Relaxed structures: P-3m1 La2O3(0001) on P63/mmc InGaO3(10-12)

7 cells of La2O3(0001) on 2 of InGaO3(10-12), with [1-100] along [1-210]; the film is strained by −2.3% and −2.9% in the plane and +3.3% along its normal. The learned potential PET-MAD placed the film on the substrate, for up to three pairs of terminations. DFT then relaxed up to 6 Å on each side of the interface, with the rest of the substrate held and the rest of the film rigid, and the same atoms of each slab alone.

The interface (28 Ga, 28 In, 42 La and 147 O atoms), relaxed in r2SCAN+rVV10:
245
Lattice="-6.643 0 0 -3.3215 -13.3323 0 0 0 50.4" pbc="T T F"
O -8.321 -6.975 7.018
O -5 -6.975 7.018
O -8.3 -10.98 7.304
O -4.979 -10.98 7.304
O -6.647 -2.369 7.79
O -3.325 -2.369 7.79
Ga -6.64 -11.216 7.964
Ga -3.318 -11.216 7.964
In -6.658 -7.398 8.062
In -3.336 -7.398 8.062
In -4.984 -1.144 8.443
In -1.663 -1.144 8.443
O -6.644 -13.052 8.617
O -3.322 -13.052 8.617
Ga -6.643 -3.848 8.91
Ga -3.321 -3.848 8.91
O -6.645 -5.574 9.484
O -3.324 -5.574 9.484
O -6.642 -10.216 9.604
O -3.32 -10.216 9.604
O -8.299 -7.968 9.582
O -4.978 -7.968 9.582
O -4.981 -3.312 9.667
O -1.66 -3.312 9.667
Ga -8.302 -9.713 10.404
Ga -4.981 -9.713 10.404
O -4.981 -0.881 10.591
O -1.66 -0.881 10.591
In -6.642 -12.827 10.885
In -3.321 -12.827 10.885
In -4.984 -6.283 10.854
In -1.662 -6.283 10.854
O -8.302 -11.509 11.294
O -4.981 -11.509 11.294
Ga -4.982 -2.655 11.446
Ga -1.66 -2.655 11.446
O -4.982 -4.458 12.14
O -1.661 -4.458 12.14
O -8.304 -8.91 12.182
O -4.983 -8.91 12.182
O -6.643 -6.724 12.176
O -3.322 -6.724 12.176
O -6.642 -2.283 12.239
O -3.321 -2.283 12.239
Ga -6.643 -8.505 13.049
Ga -3.321 -8.505 13.049
O -6.643 -12.993 13.07
O -3.321 -12.993 13.07
In -8.304 -11.631 13.482
In -4.982 -11.631 13.482
In -6.643 -4.965 13.482
In -3.321 -4.965 13.482
O -6.643 -10.269 13.893
O -3.321 -10.269 13.893
Ga -6.643 -1.425 13.914
Ga -3.322 -1.425 13.914
O -6.643 -7.677 14.779
O -3.321 -7.677 14.779
O -4.982 -5.5 14.8
O -1.661 -5.5 14.8
O -6.643 -3.189 14.758
O -3.322 -3.189 14.758
O -4.982 -1.011 14.779
O -1.661 -1.011 14.779
Ga -8.304 -7.264 15.644
Ga -4.982 -7.264 15.644
O -8.304 -11.752 15.665
O -4.982 -11.752 15.665
In -6.643 -10.39 16.076
In -3.321 -10.39 16.076
In -4.982 -3.724 16.076
In -1.661 -3.724 16.076
O -8.304 -9.027 16.488
O -4.982 -9.027 16.488
Ga -4.982 -0.184 16.509
Ga -1.661 -0.184 16.509
O -6.643 -13.102 17.374
O -3.321 -13.102 17.374
O -4.982 -6.436 17.374
O -1.661 -6.436 17.374
O -6.643 -4.259 17.395
O -3.322 -4.259 17.395
O -4.982 -1.948 17.353
O -1.661 -1.948 17.353
Ga -6.643 -6.022 18.239
Ga -3.321 -6.022 18.239
O -6.643 -10.511 18.26
O -3.321 -10.511 18.26
In -8.304 -9.149 18.671
In -4.982 -9.149 18.671
In -6.643 -2.482 18.671
In -3.322 -2.482 18.671
Ga -6.643 -12.275 19.104
Ga -3.321 -12.275 19.104
O -6.643 -7.786 19.083
O -3.322 -7.786 19.083
O -8.316 -11.852 19.918
O -4.977 -11.837 19.924
O -6.622 -5.176 19.958
O -3.269 -5.189 19.969
O -4.973 -3.02 20.007
O -1.654 -3.035 19.998
O -6.639 -0.73 19.963
O -3.317 -0.725 19.951
Ga -4.942 -4.746 20.809
O -8.326 -9.266 20.859
O -4.957 -9.272 20.875
Ga -1.614 -4.781 20.876
In -6.626 -7.908 21.229
In -3.286 -7.886 21.23
In -4.97 -1.28 21.283
In -1.646 -1.325 21.287
O -4.961 -6.546 21.526
Ga -8.387 -11.067 21.647
Ga -4.984 -11.058 21.681
O -8.251 -6.549 21.706
O -5.036 -12.855 22.409
O -8.305 -12.835 22.444
O -6.713 -10.733 22.414
O -3.346 -10.743 22.641
O -1.565 -3.975 22.62
O -3.308 -1.814 22.635
O -4.861 -4.092 22.659
O -6.594 -1.801 22.683
O -6.508 -7.997 23.41
O -3.333 -7.911 23.394
In -4.806 -6.281 23.593
Ga -6.608 -3.514 23.63
Ga -3.183 -3.523 23.58
In -3.373 -13.185 23.734
In -3.351 -0.005 23.827
In -8.127 -6.65 23.92
Ga -6.779 -9.74 23.979
Ga -3.506 -9.516 24.312
O -3.1 -5.362 24.414
O -6.456 -5.332 24.396
O -5.187 -10.362 24.61
O -8.368 -10.003 24.875
O -5.008 -13.163 25.096
O -5.077 -0.075 25.061
O -3.173 -2.801 25.285
O -6.825 -2.902 25.392
O -7.663 -7.089 26.002
O -3.9 -8.683 26.064
La -1.862 -4.964 26.759
La -4.948 -3.001 26.823
La -1.686 -1.462 26.836
La -5.349 -6.948 26.946
La -5.08 -10.763 26.981
La -8.663 -12.721 27.215
La -8.478 -8.915 27.209
O -4.103 -5.123 27.235
O -7.183 -11.06 27.662
O -3.779 -0.906 27.687
O -4.4 -12.757 27.815
O -6.688 -5.251 28.333
O -6.317 -1.746 28.347
O -6.119 -8.595 28.441
O -3.122 -10.485 28.523
O -2.561 -3.277 28.498
O -2.815 -7.222 28.672
La -3.915 -5.176 29.925
La -7.308 -3.27 30.035
La -3.947 -1.476 30.027
La -3.985 -12.74 30.124
La -7.351 -10.74 30.109
La -4.021 -8.87 30.128
La -7.342 -6.968 30.119
O -8.357 -12.773 30.518
O -5.055 -3.313 30.723
O -5.167 -10.872 30.764
O -5.115 -6.944 30.797
O -1.779 -1.294 30.777
O -8.423 -8.932 30.855
O -1.84 -5.123 30.852
O -3.992 -12.746 32.609
O -7.314 -10.842 32.609
O -3.992 -8.937 32.609
O -7.314 -7.032 32.609
O -3.992 -5.128 32.609
O -7.314 -3.223 32.609
O -3.992 -1.319 32.609
La -8.427 -12.746 33.309
La -5.106 -10.841 33.309
La -8.427 -8.936 33.309
La -5.106 -7.032 33.309
La -1.784 -5.127 33.309
La -5.106 -3.223 33.309
La -1.784 -1.318 33.309
O -6.207 -12.748 34.859
O -2.886 -10.843 34.859
O -6.207 -8.939 34.859
O -2.886 -7.034 34.859
O -6.207 -5.129 34.859
O -2.886 -3.225 34.859
O -6.207 -1.32 34.859
La -3.989 -12.745 36.408
La -7.311 -10.84 36.408
La -3.989 -8.936 36.408
La -7.311 -7.031 36.408
La -3.989 -5.127 36.408
La -7.311 -3.222 36.408
La -3.989 -1.317 36.408
O -8.426 -12.746 37.108
O -5.104 -10.841 37.108
O -8.426 -8.936 37.108
O -5.104 -7.032 37.108
O -1.783 -5.127 37.108
O -5.104 -3.223 37.108
O -1.783 -1.318 37.108
O -3.987 -12.745 38.876
O -7.309 -10.841 38.876
O -3.987 -8.936 38.876
O -7.309 -7.032 38.876
O -3.987 -5.127 38.876
O -7.309 -3.222 38.876
O -3.987 -1.318 38.876
La -8.426 -12.747 39.59
La -5.104 -10.842 39.59
La -8.426 -8.938 39.59
La -5.104 -7.033 39.59
La -1.783 -5.128 39.59
La -5.104 -3.224 39.59
La -1.783 -1.319 39.59
O -6.196 -12.742 41.135
O -2.874 -10.838 41.135
O -6.196 -8.933 41.135
O -2.874 -7.028 41.135
O -6.196 -5.124 41.135
O -2.874 -3.219 41.135
O -6.196 -1.314 41.135
La -3.977 -12.746 42.708
La -7.298 -10.842 42.708
La -3.977 -8.937 42.708
La -7.298 -7.032 42.708
La -3.977 -5.128 42.708
La -7.298 -3.223 42.708
La -3.977 -1.319 42.708
O -8.41 -12.746 43.401
O -5.089 -10.841 43.401
O -8.41 -8.937 43.401
O -5.089 -7.032 43.401
O -1.767 -5.127 43.401
O -5.089 -3.223 43.401
O -1.767 -1.318 43.401

The strained slab of P-3m1 La2O3(0001) alone (42 La and 63 O atoms), relaxed in r2SCAN+rVV10:
105
Lattice="-6.643 0 0 -3.3215 -13.3323 0 0 0 30.24" pbc="T T F"
O -3.952 -12.912 6.601
O -7.273 -11.008 6.598
O -3.952 -9.103 6.597
O -7.273 -7.198 6.599
O -3.951 -5.294 6.598
O -7.273 -3.389 6.597
O -3.951 -1.484 6.596
La -8.387 -12.913 7.277
La -5.066 -11.007 7.277
La -8.389 -9.103 7.276
La -5.066 -7.198 7.276
La -1.744 -5.293 7.276
La -5.066 -3.389 7.276
La -1.745 -1.485 7.276
O -6.161 -12.914 8.835
O -2.837 -11.005 8.835
O -6.158 -9.105 8.835
O -2.837 -7.199 8.835
O -6.159 -5.293 8.834
O -2.837 -3.389 8.833
O -6.157 -1.486 8.835
La -3.937 -12.915 10.378
La -7.258 -11.009 10.378
La -3.936 -9.105 10.378
La -7.258 -7.2 10.378
La -3.937 -5.296 10.378
La -7.258 -3.391 10.378
La -3.937 -1.486 10.378
O -8.373 -12.914 11.084
O -5.051 -11.01 11.083
O -8.372 -9.104 11.084
O -5.051 -7.2 11.083
O -1.729 -5.295 11.083
O -5.051 -3.391 11.084
O -1.729 -1.486 11.083
O -3.934 -12.915 12.873
O -7.256 -11.01 12.873
O -3.934 -9.105 12.873
O -7.256 -7.201 12.873
O -3.934 -5.296 12.873
O -7.256 -3.392 12.873
O -3.934 -1.487 12.873
La -8.369 -12.914 13.574
La -5.047 -11.009 13.574
La -8.369 -9.105 13.574
La -5.047 -7.2 13.574
La -1.726 -5.295 13.574
La -5.047 -3.391 13.574
La -1.726 -1.486 13.574
O -6.149 -12.916 15.123
O -2.828 -11.011 15.123
O -6.149 -9.107 15.123
O -2.828 -7.202 15.123
O -6.149 -5.298 15.123
O -2.828 -3.393 15.123
O -6.149 -1.488 15.123
La -3.931 -12.913 16.672
La -7.253 -11.009 16.672
La -3.931 -9.104 16.672
La -7.253 -7.199 16.672
La -3.931 -5.295 16.672
La -7.253 -3.39 16.672
La -3.931 -1.486 16.672
O -8.368 -12.914 17.372
O -5.046 -11.009 17.372
O -8.368 -9.105 17.372
O -5.046 -7.2 17.372
O -1.725 -5.295 17.372
O -5.046 -3.391 17.372
O -1.725 -1.486 17.372
O -3.929 -12.914 19.14
O -7.251 -11.009 19.14
O -3.929 -9.104 19.14
O -7.251 -7.2 19.14
O -3.929 -5.295 19.14
O -7.251 -3.391 19.14
O -3.929 -1.486 19.14
La -8.368 -12.915 19.855
La -5.046 -11.011 19.855
La -8.368 -9.106 19.855
La -5.046 -7.201 19.855
La -1.725 -5.297 19.855
La -5.046 -3.392 19.855
La -1.725 -1.488 19.855
O -6.138 -12.91 21.399
O -2.816 -11.006 21.399
O -6.138 -9.101 21.399
O -2.816 -7.197 21.399
O -6.138 -5.292 21.399
O -2.816 -3.387 21.399
O -6.138 -1.483 21.399
La -3.918 -12.915 22.972
La -7.24 -11.01 22.972
La -3.918 -9.105 22.972
La -7.24 -7.201 22.972
La -3.918 -5.296 22.972
La -7.24 -3.392 22.972
La -3.919 -1.487 22.972
O -8.352 -12.914 23.665
O -5.031 -11.009 23.665
O -8.352 -9.105 23.665
O -5.031 -7.2 23.665
O -1.709 -5.296 23.665
O -5.031 -3.391 23.665
O -1.709 -1.486 23.665
